Relaxed surfaces of NiCo3 (P4/nmm)

Miller indices refer to the conventional cell with roughly a = 2.5 Å, c = 14.0 Å. A slab's termination, or an adsorbate's site, needn't be the most stable one. Unless it was free, the lattice is the bulk crystal's, which may come from another functional.

A (001) slab (6 Co and 2 Ni atoms, net moment 12.8 μB), relaxed in r2SCAN:
8
Lattice="2.4732 0 0 0 2.4732 0 0 0 26.2839" pbc="T T F"
Ni 1.855 1.855 7.039
Co 0.618 0.618 8.703
Co 1.855 1.855 10.502
Co 0.618 0.618 12.258
Co 1.855 1.855 14.026
Co 0.618 0.618 15.782
Co 1.855 1.855 17.581
Ni 0.618 0.618 19.245

A (001) slab with H2O added as an adsorbate (48 Co, 2 H, 16 Ni and 1 O atoms, net moment 102.2 μB), relaxed in r2SCAN with the first 32 atoms held:
67
Lattice="4.9465 4.9465 0 -4.9465 4.9465 0 0 0 26.2839" pbc="T T F"
Ni -0.618 1.855 5.789
Ni 1.855 1.855 5.789
Ni -3.092 4.328 5.789
Ni -0.618 4.328 5.789
Ni 1.855 4.328 5.789
Ni 4.328 4.328 5.789
Ni -0.618 6.801 5.789
Ni 1.855 6.801 5.789
Co 0.618 0.618 7.453
Co -1.855 3.092 7.453
Co 0.618 3.092 7.453
Co 3.092 3.092 7.453
Co -1.855 5.565 7.453
Co 0.618 5.565 7.453
Co 3.092 5.565 7.453
Co 0.618 8.038 7.453
Co -0.618 1.855 9.252
Co 1.855 1.855 9.252
Co -3.092 4.328 9.252
Co -0.618 4.328 9.252
Co 1.855 4.328 9.252
Co 4.328 4.328 9.252
Co -0.618 6.801 9.252
Co 1.855 6.801 9.252
Co 0.618 0.618 11.008
Co -1.855 3.092 11.008
Co 0.618 3.092 11.008
Co 3.092 3.092 11.008
Co -1.855 5.565 11.008
Co 0.618 5.565 11.008
Co 3.092 5.565 11.008
Co 0.618 8.038 11.008
Co -0.618 1.855 12.776
Co 1.855 1.855 12.776
Co -3.09 4.329 12.777
Co -0.618 4.328 12.776
Co 1.855 4.328 12.776
Co 4.327 4.329 12.777
Co -0.619 6.8 12.776
Co 1.856 6.8 12.776
Co 0.618 0.623 14.534
Co -1.851 3.091 14.534
Co 0.618 3.093 14.53
Co 3.088 3.091 14.534
Co -1.854 5.565 14.541
Co 0.618 5.561 14.532
Co 3.091 5.565 14.541
Co 0.618 8.037 14.526
Co -0.612 1.864 16.345
Co 1.849 1.864 16.345
Co -3.091 4.328 16.312
Co -0.606 4.319 16.346
Co 1.843 4.319 16.346
Co 4.328 4.328 16.312
Co -0.617 6.799 16.318
Co 1.853 6.799 16.318
Ni -1.89 3.091 17.98
Ni -4.328 5.529 17.974
Ni -1.858 5.566 17.985
Ni 0.618 5.598 17.995
Ni 3.095 5.566 17.985
Ni -1.82 8.038 17.98
Ni 0.618 8.04 17.982
Ni 0.618 3.095 18.097
O 0.618 2.9 20.2
H -0.15 2.332 20.354
H 1.387 2.332 20.354

A (001) slab with NH3 added as an adsorbate (48 Co, 3 H, 1 N and 16 Ni atoms, net moment 102 μB), relaxed in r2SCAN with the first 32 atoms held:
68
Lattice="4.9465 4.9465 0 -4.9465 4.9465 0 0 0 26.2839" pbc="T T F"
Ni -0.618 1.855 5.789
Ni 1.855 1.855 5.789
Ni -3.092 4.328 5.789
Ni -0.618 4.328 5.789
Ni 1.855 4.328 5.789
Ni 4.328 4.328 5.789
Ni -0.618 6.801 5.789
Ni 1.855 6.801 5.789
Co 0.618 0.618 7.453
Co -1.855 3.092 7.453
Co 0.618 3.092 7.453
Co 3.092 3.092 7.453
Co -1.855 5.565 7.453
Co 0.618 5.565 7.453
Co 3.092 5.565 7.453
Co 0.618 8.038 7.453
Co -0.618 1.855 9.252
Co 1.855 1.855 9.252
Co -3.092 4.328 9.252
Co -0.618 4.328 9.252
Co 1.855 4.328 9.252
Co 4.328 4.328 9.252
Co -0.618 6.801 9.252
Co 1.855 6.801 9.252
Co 0.618 0.618 11.008
Co -1.855 3.092 11.008
Co 0.618 3.092 11.008
Co 3.092 3.092 11.008
Co -1.855 5.565 11.008
Co 0.618 5.565 11.008
Co 3.092 5.565 11.008
Co 0.618 8.038 11.008
Co -0.618 1.855 12.776
Co 1.855 1.855 12.776
Co -3.092 4.329 12.776
Co -0.619 4.327 12.777
Co 1.856 4.327 12.777
Co 4.329 4.329 12.776
Co -0.619 6.803 12.777
Co 1.856 6.803 12.777
Co 0.618 0.618 14.53
Co -1.855 3.091 14.541
Co 0.618 3.088 14.533
Co 3.092 3.092 14.541
Co -1.858 5.565 14.533
Co 0.619 5.565 14.525
Co 3.095 5.565 14.533
Co 0.618 8.042 14.533
Co -0.607 1.844 16.345
Co 1.843 1.843 16.344
Co -3.103 4.34 16.344
Co -0.618 4.328 16.312
Co 1.856 4.328 16.312
Co 4.339 4.339 16.345
Co -0.618 6.802 16.312
Co 1.856 6.801 16.312
Ni -1.855 3.092 17.98
Ni 0.619 3.129 17.978
Ni -1.817 5.565 17.976
Ni 0.618 5.565 17.98
Ni 3.054 5.565 17.98
Ni -1.855 8.037 17.98
Ni 0.619 8 17.978
Ni 0.619 0.618 18.122
N 0.607 0.618 20.153
H 0.128 1.442 20.505
H -3.392 5.565 20.518
H 0.128 9.688 20.505
